Relaxed point defects in MgGeN2 (Pna21)

Each is one defect in a periodic cell, named by the atoms that it adds and removes. Nearby atoms may have rearranged, and its site needn't be the most stable one. Unless it was free, the lattice is the bulk crystal's, which may come from another functional.

One interstitial Ge atom (Ge17Mg16N32, charge +3, atomic moments summing to 0.8 μB), loosely relaxed in r2SCAN:
65
Lattice="-5.4975 -6.6068 5.1707 5.4975 -6.6068 5.1707 -5.4975 6.6068 5.1707" pbc="T T T"
N -2.141 2.349 2.142
Mg -0.391 -0.823 2.684
N -0.276 -4.064 4.47
N -3.032 0.707 4.528
N -3.093 -5.854 4.602
N -3.25 -2.362 4.741
N -0.469 -0.96 4.806
Mg -5.001 0.786 5.147
Mg 0.532 -5.805 5.209
Mg -2.179 -4.074 5.222
Ge 0.502 -2.549 5.181
Ge -2.301 -0.824 5.25
Mg -2.265 2.477 5.215
Ge -5.052 4.091 5.213
Mg 3.201 -4.046 5.28
Ge -5.036 -2.436 5.284
Ge -4.835 -5.721 5.406
N 0.51 -2.761 7.029
N -2.367 -7.32 7.132
N 3.19 -7.331 7.123
N -5.116 -2.573 7.138
N -2.337 -0.665 7.138
N -5.155 4.026 7.081
N -4.997 0.937 7.225
N 0.614 -5.729 7.292
N -4.833 -5.612 7.316
N -2.122 -4.236 7.294
N -7.726 2.362 7.315
N -2.156 2.351 7.34
Mg -0.318 -1.051 7.394
Mg -3.194 -9.091 7.764
Mg 2.348 -9.07 7.826
Mg -0.43 -7.408 7.82
Ge 2.4 -5.793 7.831
Ge -0.324 -4.196 7.821
Mg -3.146 -2.481 7.792
Mg -5.982 -0.807 7.764
Ge -3.264 0.839 7.751
Ge -5.915 2.478 7.789
Ge -3.014 -5.756 7.883
Ge -5.88 -4.085 7.873
Mg -1.082 0.677 8.874
N -0.262 -10.647 9.689
N -3.05 -5.881 9.728
N -0.288 -4.058 9.683
N -5.812 -4.018 9.728
N -0.61 -1.115 9.672
N -2.975 0.712 9.667
N -3.228 -8.956 9.827
N -6.024 -0.91 9.843
N -0.529 -7.572 9.899
N -8.747 -2.353 9.908
N -3.289 -2.397 9.862
Ge -2.324 -7.438 10.432
Mg -4.987 -5.77 10.398
Mg -2.237 -4.119 10.383
Ge -5.07 -2.438 10.364
Ge -7.784 -0.85 10.451
Ge -2.357 -0.93 10.457
N -5.073 -2.491 12.242
N -2.452 -7.318 12.31
N -5.01 -5.668 12.539
Ge -5.826 -3.976 12.888
Mg -3.141 -9.124 13.008
Ge -3.173 -5.762 13.01

N in place of one Mg atom (Ge16Mg15N33, charge +1), loosely relaxed in r2SCAN:
64
Lattice="-5.4975 -6.6068 5.1707 5.4975 -6.6068 5.1707 -5.4975 6.6068 5.1707" pbc="T T T"
N -2.211 2.38 2.105
Mg -0.458 -0.797 2.488
N -0.327 -4.017 4.48
N -3.096 0.71 4.494
N -0.536 -0.959 4.614
N -3.28 -2.366 4.677
N -5.237 -5.266 5.072
Mg -2.369 2.516 5.139
Mg 0.434 -5.792 5.174
Mg -2.265 -4.121 5.19
Mg 3.064 -4.145 5.236
Ge 0.408 -2.473 5.193
Ge -2.296 -0.808 5.198
Mg -5.044 0.821 5.162
Ge -5.12 4.142 5.197
Ge -4.968 -2.27 5.36
N -2.435 -7.302 7.074
N 3.067 -7.32 7.077
N -5.155 -2.56 7.148
N 0.344 -2.585 7.055
N -2.399 -0.712 7.06
N -5.154 4.015 7.067
N -4.965 0.932 7.249
N 0.542 -5.668 7.255
N -2.196 -4.223 7.261
N -2.224 2.365 7.287
N -4.966 -5.625 7.445
Mg -3.23 -9.063 7.749
Mg 2.298 -9.097 7.745
Mg -0.486 -7.415 7.72
Ge 2.33 -5.781 7.796
Ge -3.146 -5.748 7.789
Ge -0.398 -4.127 7.792
Mg -3.162 -2.48 7.806
Mg -5.998 -0.778 7.831
Mg -0.446 -0.819 7.778
Ge -3.182 0.799 7.797
Ge -5.91 2.482 7.785
Ge -5.933 -4.121 7.861
N -8.5 0.772 9.609
N -3.03 -5.887 9.661
N -5.896 -3.993 9.735
N -0.317 -4.046 9.653
N -3.106 0.715 9.657
N -0.168 -10.867 9.833
N -3.272 -8.973 9.833
N -0.548 -7.602 9.816
N -8.823 -2.335 9.838
N -0.647 -1.063 9.77
N -3.338 -2.36 9.864
N -6.082 -0.924 9.89
Mg -5.004 -5.82 10.199
Mg -2.266 -4.098 10.328
Ge -2.351 -7.44 10.389
Ge -5.116 -2.434 10.375
Ge -7.914 -0.791 10.378
Ge -2.351 -0.836 10.38
N -2.404 -7.326 12.242
N -4.923 -5.714 12.327
N -5.168 -2.601 12.28
N -2.203 -4.227 12.401
Ge -5.909 -4.224 12.595
Mg -3.232 -9.073 12.938
Ge -3.128 -5.762 12.95

N in place of one Mg atom (Ge16Mg15N33, charge +3), loosely relaxed in r2SCAN:
64
Lattice="-5.4975 -6.6068 5.1707 5.4975 -6.6068 5.1707 -5.4975 6.6068 5.1707" pbc="T T T"
Mg -0.495 -0.898 2.431
N -0.327 -4.046 4.487
N -3.084 0.748 4.496
N -0.525 -0.952 4.551
N -3.516 -5.725 4.671
N -3.283 -2.313 4.656
Mg 3.221 -4.2 5.15
Mg 0.466 -5.797 5.205
Mg -2.219 -3.979 5.167
Ge 0.402 -2.477 5.196
Ge -2.294 -0.78 5.186
Mg -5.036 0.798 5.152
Mg -2.31 2.496 5.203
Ge -5.157 4.102 5.2
N -4.616 -5.185 5.323
Ge -4.999 -2.358 5.293
N -4.785 -5.39 6.665
N -2.381 -0.71 7.05
N -2.449 -7.36 7.121
N 3.066 -7.302 7.078
N 0.302 -2.576 7.059
N -5.144 -2.499 7.119
N -5.138 3.96 7.068
N -2.189 -4.213 7.22
N 3.264 -4.233 7.21
N -4.955 0.92 7.236
N 0.529 -5.682 7.281
N -7.731 2.366 7.324
N -2.178 2.362 7.376
Mg 2.275 -9.062 7.74
Mg -0.458 -7.455 7.74
Ge -6.002 -3.989 7.737
Mg -3.24 -9.129 7.827
Ge -3.025 -5.752 7.751
Ge 2.325 -5.774 7.803
Ge -0.388 -4.132 7.799
Mg -3.174 -2.453 7.801
Mg -6.003 -0.751 7.808
Mg -0.479 -0.837 7.845
Ge -3.172 0.79 7.803
Ge -5.892 2.44 7.796
N -3.143 -5.89 9.599
N -5.854 -4.048 9.586
N -0.378 -4.071 9.661
N -3.113 0.689 9.657
N 0.02 -10.907 9.85
N -0.592 -7.624 9.825
N -8.846 -2.361 9.817
N -3.271 -9.003 9.899
N -3.359 -2.36 9.872
N -0.595 -1.014 9.873
N -6.163 -0.905 9.889
Mg -5.079 -5.824 10.29
Mg -2.319 -4.108 10.347
Ge -2.386 -7.446 10.386
Ge -5.137 -2.474 10.37
Ge -2.348 -0.838 10.381
Ge -7.945 -0.91 10.464
N -2.446 -7.273 12.288
N -4.993 -5.728 12.349
N -5.184 -2.643 12.264
Mg -3.261 -9.08 12.891
Ge -3.251 -5.722 12.887
Ge -5.87 -4.228 12.906

N in place of one Mg atom (Ge16Mg15N33, charge -1), loosely relaxed in r2SCAN:
64
Lattice="-5.4975 -6.6068 5.1707 5.4975 -6.6068 5.1707 -5.4975 6.6068 5.1707" pbc="T T T"
N -2.279 2.38 2.161
Mg -0.434 -0.823 2.489
N -0.306 -4.028 4.493
N -3.081 0.691 4.508
N -3.196 -2.345 4.637
N -0.498 -0.962 4.625
Mg -2.282 2.495 5.107
Mg 0.392 -5.842 5.164
Mg -2.277 -4.139 5.173
Ge 0.429 -2.471 5.197
Ge -2.256 -0.823 5.199
Mg -5.024 0.807 5.171
Ge -5.109 4.127 5.195
Mg 2.937 -4.229 5.274
Ge -4.931 -2.31 5.251
N -2.391 -7.334 7.075
N 3.092 -7.323 7.065
N -5.096 -2.55 7.072
N 0.361 -2.595 7.064
N -2.374 -0.731 7.064
N -5.131 3.985 7.072
N 0.546 -5.687 7.241
N -4.961 0.912 7.246
N -7.681 2.36 7.23
N -2.185 -4.245 7.256
N -2.192 2.327 7.264
N -4.924 -5.725 7.555
Ge -5.892 -4.17 7.631
Mg -3.19 -9.106 7.732
Mg 2.316 -9.107 7.709
Mg -0.454 -7.448 7.712
Ge -3.125 -5.788 7.802
Ge 2.332 -5.802 7.811
Ge -0.389 -4.146 7.79
Mg -3.164 -2.498 7.804
Mg -5.961 -0.832 7.812
Mg -0.418 -0.806 7.788
Ge -3.168 0.789 7.781
Ge -5.898 2.457 7.792
N -5.87 -3.999 9.595
N -3.184 0.639 9.636
N -8.442 0.745 9.602
N -0.16 -10.547 9.659
N -2.979 -5.907 9.677
N -0.296 -4.07 9.652
N -3.253 -8.999 9.827
N -0.508 -7.55 9.801
N -0.619 -1.088 9.766
N -8.805 -2.361 9.859
N -3.309 -2.396 9.869
N -6.058 -0.974 9.875
Mg -4.992 -5.782 10.129
Mg -2.244 -4.122 10.332
Ge -2.303 -7.463 10.384
Ge -5.107 -2.509 10.351
Ge -2.321 -0.855 10.36
Ge -7.883 -0.805 10.37
N -0.56 -11.304 10.567
N -2.374 -7.358 12.241
N -4.905 -5.708 12.32
N -5.148 -2.628 12.252
Ge -5.87 -4.222 12.829
Mg -3.218 -9.078 12.968
Ge -3.121 -5.792 12.959

N in place of one Mg atom (Ge16Mg15N33, charge -3), loosely relaxed in r2SCAN:
64
Lattice="-5.4975 -6.6068 5.1707 5.4975 -6.6068 5.1707 -5.4975 6.6068 5.1707" pbc="T T T"
N -2.323 2.396 2.194
Mg -0.469 -0.846 2.541
N -0.354 -4.017 4.511
N -3.096 0.681 4.511
N -3.242 -2.353 4.628
N -0.535 -0.982 4.676
Mg -2.25 2.495 5.055
Mg 0.435 -5.798 5.164
Mg -2.354 -4.138 5.192
Ge 0.426 -2.482 5.216
Ge -5.025 -2.35 5.184
Ge -2.301 -0.845 5.216
Mg -5.026 0.817 5.196
Ge -5.103 4.132 5.205
Mg 3.256 -4.222 5.255
N -5.758 -4.869 5.505
N -5.119 -2.505 7.032
N -2.401 -7.335 7.075
N 3.074 -7.316 7.072
N 0.33 -2.587 7.083
N -2.4 -0.727 7.082
N -5.144 3.988 7.087
N 0.522 -5.679 7.245
N -2.193 2.333 7.205
N -2.216 -4.244 7.279
N -4.971 0.926 7.273
Ge -5.866 -4.251 7.359
Mg -3.183 -9.123 7.746
Mg 2.276 -9.102 7.709
Mg -0.466 -7.431 7.714
N -4.943 -5.79 7.843
Ge -3.142 -5.805 7.84
Ge 2.32 -5.773 7.809
Ge -0.408 -4.141 7.801
Mg -3.226 -2.487 7.804
Mg -5.979 -0.832 7.818
Mg -0.434 -0.777 7.774
Ge -3.157 0.827 7.781
Ge -5.923 2.462 7.813
N -5.873 -3.942 9.541
N -0.4 -10.411 9.62
N -8.39 0.74 9.571
N -3.137 0.7 9.64
N -2.946 -5.893 9.712
N -0.295 -4.066 9.663
N -3.267 -9.004 9.846
N -0.514 -7.48 9.796
N -0.628 -1.119 9.751
N -3.308 -2.36 9.876
N -8.806 -2.349 9.866
N -6.042 -0.932 9.889
Mg -5.018 -5.741 10.034
Mg -2.252 -4.095 10.33
Ge -5.126 -2.506 10.348
Ge -2.298 -7.464 10.387
Ge -7.869 -0.798 10.367
Ge -2.311 -0.815 10.363
N -2.396 -7.355 12.245
N -5.169 -2.599 12.248
N -4.929 -5.672 12.318
N -2.198 -4.234 12.397
Ge -3.155 -5.783 12.946
Ge -5.877 -4.176 12.936
Mg -3.231 -9.081 12.964

N in place of one Mg atom (Ge16Mg15N33, charge +2, atomic moments summing to 0.7 μB), loosely relaxed in r2SCAN:
64
Lattice="-5.4975 -6.6068 5.1707 5.4975 -6.6068 5.1707 -5.4975 6.6068 5.1707" pbc="T T T"
Mg -0.45 -0.818 2.384
N -0.334 -4.036 4.487
N -0.514 -0.936 4.549
N -3.082 0.748 4.495
N -3.435 -5.705 4.68
N -3.267 -2.31 4.652
Mg 0.459 -5.794 5.196
Mg 3.244 -4.2 5.154
Mg -2.238 -3.997 5.18
Ge 0.406 -2.47 5.189
Ge -2.289 -0.784 5.178
Mg -5.034 0.784 5.155
Mg -2.302 2.502 5.194
Ge -5.154 4.094 5.199
N -4.683 -5.277 5.31
Ge -4.996 -2.403 5.273
N -4.838 -5.483 6.739
N -2.383 -0.701 7.046
N -2.452 -7.342 7.112
N 3.076 -7.299 7.076
N 0.313 -2.577 7.056
N -5.142 -2.508 7.112
N -5.147 3.979 7.069
N -2.19 -4.2 7.238
N 3.277 -4.231 7.219
N -4.959 0.927 7.241
N 0.532 -5.679 7.275
N -7.732 2.358 7.313
N -2.177 2.367 7.366
Mg 2.285 -9.063 7.738
Mg -0.47 -7.447 7.742
Ge -3.071 -5.735 7.736
Ge -5.96 -4.03 7.72
Mg -3.236 -9.116 7.814
Ge 2.331 -5.769 7.799
Ge -0.393 -4.131 7.798
Mg -3.182 -2.444 7.799
Mg -6 -0.764 7.797
Mg -0.476 -0.837 7.832
Ge -3.171 0.803 7.799
Ge -5.901 2.453 7.796
N -3.145 -5.891 9.597
N -5.85 -4.052 9.586
N -0.372 -4.081 9.664
N -3.114 0.692 9.656
N -0.582 -7.627 9.829
N -8.844 -2.359 9.824
N -0.614 -1.044 9.846
N -0.009 -10.873 9.852
N -3.265 -9.004 9.892
N -3.371 -2.359 9.875
N -6.171 -0.903 9.884
Mg -5.068 -5.815 10.314
Mg -2.323 -4.115 10.344
Ge -2.38 -7.441 10.383
Ge -5.153 -2.475 10.375
Ge -7.97 -0.865 10.447
Ge -2.354 -0.84 10.379
N -2.448 -7.272 12.287
N -5.188 -2.641 12.274
N -4.989 -5.72 12.374
Mg -3.247 -9.084 12.896
Ge -3.249 -5.73 12.94
Ge -5.871 -4.225 12.952

N in place of one Mg atom (Ge16Mg15N33, charge +4, atomic moments summing to 0.7 μB), loosely relaxed in r2SCAN:
64
Lattice="-5.4975 -6.6068 5.1707 5.4975 -6.6068 5.1707 -5.4975 6.6068 5.1707" pbc="T T T"
Mg -0.495 -0.902 2.549
N -0.328 -4.037 4.485
N -3.086 0.752 4.497
N -0.528 -0.945 4.614
N -3.519 -5.741 4.664
N -3.289 -2.311 4.652
Mg -5.042 0.796 5.142
Mg 0.458 -5.783 5.209
Mg 3.222 -4.178 5.153
Mg -2.224 -3.976 5.161
Ge 0.413 -2.481 5.201
Ge -2.314 -0.78 5.197
Mg -2.288 2.488 5.208
Ge -5.078 4.041 5.242
N -4.625 -5.205 5.313
Ge -5.002 -2.355 5.292
N -4.798 -5.418 6.66
N -2.441 -7.358 7.121
N 3.104 -7.292 7.081
N 0.319 -2.589 7.06
N -5.148 -2.505 7.115
N -2.408 -0.71 7.058
N -5.137 3.992 7.086
N -2.189 -4.213 7.214
N 3.267 -4.232 7.209
N -4.955 0.942 7.225
N 0.533 -5.687 7.293
N -7.729 2.376 7.325
N -2.173 2.366 7.38
Mg 2.273 -9.059 7.746
Mg -0.457 -7.455 7.749
Ge -5.999 -3.993 7.733
Mg -0.479 -0.836 7.716
Mg -3.22 -9.121 7.838
Ge -3.022 -5.754 7.75
Ge 2.331 -5.759 7.808
Ge -0.39 -4.133 7.779
Mg -3.187 -2.463 7.79
Mg -5.996 -0.744 7.796
Ge -3.176 0.804 7.797
Ge -5.897 2.446 7.8
N -3.139 -5.889 9.597
N -5.845 -4.045 9.582
N -0.398 -4.033 9.653
N -3.108 0.706 9.658
N 0.018 -10.915 9.844
N -0.594 -7.619 9.828
N -8.821 -2.351 9.822
N -0.691 -1.185 9.754
N -3.27 -8.995 9.9
N -3.359 -2.365 9.866
N -6.146 -0.897 9.881
Mg -5.067 -5.809 10.298
Ge -2.386 -7.441 10.391
Mg -2.337 -4.114 10.358
Ge -5.146 -2.473 10.368
Ge -2.442 -0.831 10.404
Ge -7.916 -0.895 10.469
N -2.443 -7.267 12.292
N -5.179 -2.636 12.259
N -4.987 -5.718 12.357
Mg -3.245 -9.077 12.889
Ge -3.243 -5.718 12.888
Ge -5.865 -4.218 12.908

N in place of one Mg atom (Ge16Mg15N33, charge -2, atomic moments summing to 0.7 μB), loosely relaxed in r2SCAN:
64
Lattice="-5.4975 -6.6068 5.1707 5.4975 -6.6068 5.1707 -5.4975 6.6068 5.1707" pbc="T T T"
Mg -0.457 -0.838 2.526
N -0.327 -4.022 4.502
N -3.085 0.695 4.506
N -3.228 -2.341 4.628
N -0.523 -0.975 4.657
Mg -2.268 2.5 5.102
Mg 0.423 -5.813 5.173
Mg 3.123 -4.193 5.224
Mg -2.309 -4.128 5.171
Ge 0.429 -2.474 5.208
Ge -4.99 -2.341 5.212
Ge -2.286 -0.829 5.208
Mg -5.026 0.814 5.177
Ge -5.109 4.136 5.198
N -5.109 -2.541 7.049
N -2.397 -7.329 7.076
N 3.083 -7.313 7.067
N 0.347 -2.59 7.074
N -2.394 -0.727 7.074
N -5.147 3.989 7.078
N -2.199 2.336 7.243
N -7.693 2.366 7.243
N 0.533 -5.682 7.252
N -2.2 -4.241 7.261
N 3.197 -4.215 7.326
N -4.97 0.92 7.255
Ge -5.887 -4.21 7.513
Mg -3.195 -9.104 7.732
Mg 2.29 -9.099 7.706
Mg -0.463 -7.437 7.719
N -4.927 -5.764 7.766
Ge -3.122 -5.792 7.831
Ge 2.33 -5.778 7.805
Ge -0.399 -4.139 7.796
Mg -3.196 -2.492 7.806
Mg -5.968 -0.835 7.813
Mg -0.428 -0.787 7.769
Ge -3.168 0.811 7.78
Ge -5.911 2.46 7.803
N -5.889 -3.951 9.555
N -3.159 0.682 9.636
N -8.468 0.751 9.606
N -0.28 -10.493 9.651
N -2.943 -5.889 9.703
N -0.297 -4.062 9.658
N -3.262 -8.986 9.832
N -0.512 -7.513 9.806
N -0.624 -1.096 9.755
N -8.806 -2.351 9.87
N -3.314 -2.371 9.879
N -6.057 -0.939 9.884
Mg -5.004 -5.752 10.039
Mg -2.247 -4.099 10.344
Ge -2.3 -7.454 10.396
Ge -5.126 -2.501 10.354
Ge -7.883 -0.791 10.371
Ge -2.318 -0.823 10.36
N -0.447 -11.441 10.64
N -2.389 -7.351 12.255
N -4.924 -5.683 12.302
N -5.169 -2.616 12.257
Ge -5.879 -4.204 12.905
Mg -3.224 -9.08 12.972
Ge -3.156 -5.783 12.96

N in place of one Ge atom (Ge15Mg16N33, charge -1), loosely relaxed in r2SCAN:
64
Lattice="-5.4975 -6.6068 5.1707 5.4975 -6.6068 5.1707 -5.4975 6.6068 5.1707" pbc="T T T"
Mg -0.49 -0.844 2.63
N -0.27 -4.045 4.472
N -3.059 0.719 4.48
N -3.005 -2.442 4.661
N -0.478 -0.868 4.722
Mg 0.475 -5.833 5.122
Mg -5.017 -5.834 5.169
Mg -2.211 -4.151 5.179
Mg 3.145 -4.081 5.206
Ge 0.398 -2.455 5.197
Ge -2.325 -0.873 5.179
Mg -5.015 0.815 5.153
Mg -2.285 2.494 5.183
Ge -5.089 4.141 5.203
N -5.258 -2.819 5.344
N -5.261 -2.788 6.736
N 3.08 -7.343 7.046
N -2.39 -7.326 7.056
N 0.309 -2.599 7.069
N -2.415 -0.686 7.066
N -5.161 4.025 7.073
N -4.975 -5.739 7.228
N 0.527 -5.685 7.219
N -4.919 0.958 7.24
N -2.218 -4.278 7.267
N 3.231 -4.264 7.263
N -2.162 2.409 7.324
Mg -3.248 -2.5 7.529
Mg -5.965 -0.849 7.46
Ge -5.966 -4.248 7.749
Mg -0.477 -0.81 7.735
Mg -3.221 -9.066 7.767
Mg 2.302 -9.099 7.839
Ge -3.182 -5.798 7.8
Ge 2.307 -5.812 7.786
Ge -0.418 -4.156 7.787
Ge -3.135 0.849 7.799
Ge -5.902 2.467 7.78
Mg -0.468 -7.415 7.876
N -5.858 -3.989 9.61
N -3.225 -5.835 9.659
N -0.325 -4.007 9.651
N -3.315 -2.352 9.721
N -6.041 -0.962 9.699
N -8.571 0.72 9.673
N -3.053 0.732 9.665
N -3.309 -8.945 9.842
N -8.786 -2.365 9.849
N -0.546 -0.946 9.82
N -0.317 -10.544 9.9
N -0.678 -7.319 9.866
Mg -2.292 -4.117 10.277
Ge -5.085 -2.451 10.335
Ge -2.345 -0.85 10.346
Ge -2.39 -7.364 10.354
Mg -5.082 -5.723 10.416
Ge -7.809 -0.835 10.354
N -2.498 -7.325 12.248
N -5.133 -2.533 12.232
N -2.195 -4.252 12.382
N -4.981 -5.593 12.549
Mg -3.248 -9.099 12.932
Ge -3.148 -5.757 12.981
Ge -5.872 -4.021 13.056

N in place of one Ge atom (Ge15Mg16N33, charge -3), loosely relaxed in r2SCAN:
64
Lattice="-5.4975 -6.6068 5.1707 5.4975 -6.6068 5.1707 -5.4975 6.6068 5.1707" pbc="T T T"
Mg -0.487 -0.813 2.579
N -0.212 -4.081 4.474
N -3.107 0.677 4.476
N -0.41 -0.863 4.665
N -2.785 -2.467 4.805
Mg -5.069 -5.632 5.123
Mg -5.056 0.699 5.138
Mg 0.524 -5.83 5.187
Mg -2.15 -4.221 5.188
Mg 3.255 -4.054 5.165
Ge 0.377 -2.467 5.202
Ge -2.24 -0.84 5.196
Mg -2.377 2.461 5.181
Ge -5.088 4.149 5.212
N 3.048 -7.371 7.097
N -2.461 -7.349 7.081
N 0.306 -2.607 7.087
N -2.358 -0.644 7.073
N -5.181 4.017 7.079
N -4.977 -5.656 7.205
N 3.272 -4.266 7.239
N -4.968 0.932 7.23
N -2.298 2.395 7.234
N 0.534 -5.695 7.264
N -2.181 -4.318 7.256
N -7.733 2.376 7.278
Mg -3.236 -2.497 7.4
Mg -0.461 -7.528 7.744
Mg -6.008 -0.812 7.679
Mg -3.252 -9.09 7.797
Ge -3.192 -5.787 7.804
Ge 2.329 -5.803 7.786
Ge -0.416 -4.171 7.817
N -5.166 -2.562 7.805
Mg -0.471 -0.823 7.8
Ge -3.169 0.839 7.798
Ge -5.923 2.459 7.79
Ge -5.94 -4.172 7.889
Mg 2.102 -9.092 8.032
N -0.365 -10.393 9.512
N -3.147 -5.834 9.671
N -0.319 -4.032 9.688
N -3.204 -2.358 9.732
N -8.623 0.722 9.678
N -3.028 0.735 9.677
N 0.302 -9.18 9.768
N -0.683 -7.496 9.76
N -5.965 -4.169 9.772
N -8.801 -2.359 9.815
N -6.087 -0.85 9.833
N -3.32 -8.967 9.871
N -0.517 -0.899 9.885
Ge -5.094 -2.491 10.006
Mg -2.3 -4.08 10.347
Ge -2.375 -7.408 10.356
Mg -5.016 -5.781 10.427
Ge -2.344 -0.87 10.386
Ge -7.852 -0.826 10.383
N -5.146 -2.592 12
N -2.48 -7.313 12.245
N -4.983 -5.681 12.484
Ge -5.941 -4.062 12.789
Mg -3.216 -9.107 12.898
Ge -3.182 -5.761 12.982

N in place of one Ge atom (Ge15Mg16N33, charge -5), loosely relaxed in r2SCAN:
64
Lattice="-5.4975 -6.6068 5.1707 5.4975 -6.6068 5.1707 -5.4975 6.6068 5.1707" pbc="T T T"
Mg -0.472 -0.789 2.614
N -0.371 -4.063 4.501
N -2.986 0.735 4.455
N -3.061 -2.42 4.664
N -0.514 -0.964 4.686
Mg 0.45 -5.838 5.143
Mg -5.057 -5.731 5.197
Mg 3.312 -4.079 5.192
Ge 0.375 -2.503 5.229
N -4.306 -1.64 5.157
Ge -2.33 -0.844 5.243
Mg -4.914 0.499 5.196
Mg -2.37 2.501 5.187
Ge -5.089 4.12 5.232
Mg -2.329 -4.166 5.27
N -4.796 -2.158 6.332
N -2.472 -7.362 7.06
N 3.084 -7.372 7.086
N 0.307 -2.65 7.107
N -2.302 -0.698 7.127
N -5.172 4.008 7.11
N 0.563 -5.716 7.21
N 3.269 -4.258 7.242
N -2.291 2.36 7.246
N -4.995 -5.659 7.253
N -4.966 0.895 7.293
N -2.203 -4.306 7.356
Mg -5.907 -1.02 7.619
Mg -3.309 -2.499 7.706
Mg -3.223 -9.111 7.812
Mg 2.232 -9.143 7.806
Mg -0.485 -7.473 7.82
Ge 2.372 -5.78 7.771
Ge -5.829 -3.897 7.782
Mg -0.416 -0.843 7.812
Ge -3.16 0.803 7.823
Ge -5.919 2.425 7.789
Ge -3.235 -5.821 7.864
Ge -0.394 -4.238 7.858
N -0.401 -10.768 9.593
N -0.998 -6.835 9.559
N -3.443 -5.85 9.709
N -0.247 -4.06 9.714
N -8.59 0.701 9.672
N -3.108 0.681 9.694
N -5.98 -4.053 9.812
N -8.816 -2.351 9.813
N -6.051 -0.966 9.814
N -3.333 -8.983 9.878
N -3.26 -2.433 9.863
N -0.537 -0.959 9.882
Mg -2.239 -4.286 10.272
Ge -2.465 -7.333 10.36
Mg -5.248 -5.778 10.406
Ge -5.111 -2.542 10.357
Ge -2.35 -0.879 10.391
Ge -7.841 -0.847 10.374
N -5.176 -2.606 12.24
N -2.441 -7.356 12.265
N -4.947 -5.722 12.425
N -2.205 -4.283 12.391
Mg -3.208 -9.143 12.894
Ge -3.171 -5.799 12.968
Ge -5.94 -4.173 13.006

N in place of one Ge atom (Ge15Mg16N33, charge -2, atomic moments summing to 0.7 μB), loosely relaxed in r2SCAN:
64
Lattice="-5.4975 -6.6068 5.1707 5.4975 -6.6068 5.1707 -5.4975 6.6068 5.1707" pbc="T T T"
Mg -0.479 -0.815 2.574
N -0.253 -4.075 4.486
N -3.097 0.669 4.484
N -0.434 -0.884 4.673
N -2.971 -2.453 4.877
Mg -5.048 -5.602 5.125
Mg 0.522 -5.821 5.188
Mg -2.185 -4.189 5.197
Mg 3.222 -4.049 5.182
Ge 0.36 -2.478 5.217
Ge -2.262 -0.862 5.211
Mg -5.029 0.7 5.156
Mg -2.339 2.449 5.173
Ge -5.085 4.141 5.222
N -2.42 -7.366 7.105
N 3.05 -7.384 7.096
N 0.319 -2.613 7.099
N -2.342 -0.646 7.083
N -5.177 4.011 7.086
N -4.953 -5.674 7.213
N 3.277 -4.285 7.244
N -4.962 0.926 7.243
N -2.27 2.387 7.237
N 0.534 -5.711 7.286
N -2.175 -4.324 7.269
N -7.728 2.379 7.287
Mg -3.242 -2.497 7.379
Mg -0.418 -7.536 7.648
N -5.19 -2.566 7.63
Mg -6.001 -0.814 7.725
Mg -3.251 -9.107 7.783
Ge -3.167 -5.801 7.807
Ge 2.339 -5.815 7.796
Ge -0.412 -4.175 7.826
Mg -0.467 -0.83 7.818
Ge -3.153 0.83 7.802
Ge -5.917 2.456 7.795
Ge -5.919 -4.166 7.859
Mg 2.133 -9.088 8.017
N 0.03 -8.816 9.377
N -0.449 -10.158 9.493
N -3.069 -5.888 9.69
N -5.915 -4.166 9.742
N -0.313 -4.049 9.698
N -3.206 -2.359 9.7
N -8.606 0.719 9.692
N -3.014 0.743 9.684
N -8.79 -2.369 9.84
N -6.067 -0.877 9.849
N -3.349 -8.99 9.86
N -0.624 -7.675 9.897
N -0.509 -0.896 9.9
Ge -5.068 -2.505 10.039
Ge -2.417 -7.483 10.405
Mg -4.997 -5.799 10.431
Mg -2.295 -4.078 10.35
Ge -2.34 -0.875 10.381
Ge -7.841 -0.836 10.395
N -5.099 -2.625 11.969
N -2.481 -7.316 12.267
N -4.989 -5.66 12.535
Ge -5.934 -4.045 12.79
Mg -3.205 -9.125 12.931
Ge -3.173 -5.753 13

N in place of one Ge atom (Ge15Mg16N33, charge -4, atomic moments summing to 0.6 μB), loosely relaxed in r2SCAN:
64
Lattice="-5.4975 -6.6068 5.1707 5.4975 -6.6068 5.1707 -5.4975 6.6068 5.1707" pbc="T T T"
Mg -0.469 -0.81 2.59
N -0.383 -4.06 4.503
N -3.006 0.708 4.476
N -3.071 -2.367 4.72
N -0.466 -0.961 4.666
Mg 0.443 -5.84 5.133
Mg -5.058 -5.76 5.198
Mg 3.303 -4.099 5.195
Ge 0.39 -2.52 5.231
N -4.356 -1.703 5.156
Ge -2.234 -0.816 5.235
Mg -4.958 0.539 5.192
Mg -2.365 2.493 5.187
Ge -5.093 4.106 5.228
Mg -2.333 -4.164 5.257
N -4.699 -2.012 6.394
N -2.476 -7.358 7.042
N 3.073 -7.391 7.082
N 0.297 -2.649 7.106
N -2.284 -0.668 7.109
N -5.164 4 7.104
N 0.553 -5.72 7.206
N -5.004 -5.679 7.257
N -2.207 -4.311 7.339
N 3.25 -4.287 7.26
N -4.965 0.908 7.294
N -2.269 2.37 7.251
Mg -5.942 -0.965 7.611
Mg -3.225 -2.495 7.691
Mg -3.217 -9.107 7.812
Mg 2.226 -9.137 7.836
Mg -0.508 -7.466 7.79
Ge 2.35 -5.81 7.779
Ge -5.875 -3.967 7.795
Mg -0.403 -0.834 7.817
Ge -3.155 0.821 7.815
Ge -5.921 2.435 7.793
Ge -3.236 -5.823 7.851
Ge -0.401 -4.239 7.851
N -0.382 -10.761 9.637
N -0.973 -6.938 9.569
N -3.407 -5.838 9.698
N -0.268 -4.074 9.711
N -8.592 0.7 9.665
N -3.111 0.684 9.686
N -5.966 -4.048 9.781
N -8.82 -2.364 9.807
N -3.299 -2.414 9.816
N -6.054 -0.982 9.792
N -3.328 -8.997 9.883
N -0.551 -0.976 9.882
Mg -2.266 -4.246 10.286
Ge -2.468 -7.343 10.353
Mg -5.209 -5.766 10.406
Ge -5.122 -2.539 10.385
Ge -7.85 -0.854 10.358
Ge -2.363 -0.877 10.382
N -2.46 -7.355 12.259
N -5.176 -2.608 12.255
N -4.952 -5.703 12.43
N -2.214 -4.266 12.406
Mg -3.217 -9.15 12.891
Ge -3.176 -5.794 12.965
Ge -5.935 -4.168 13.044
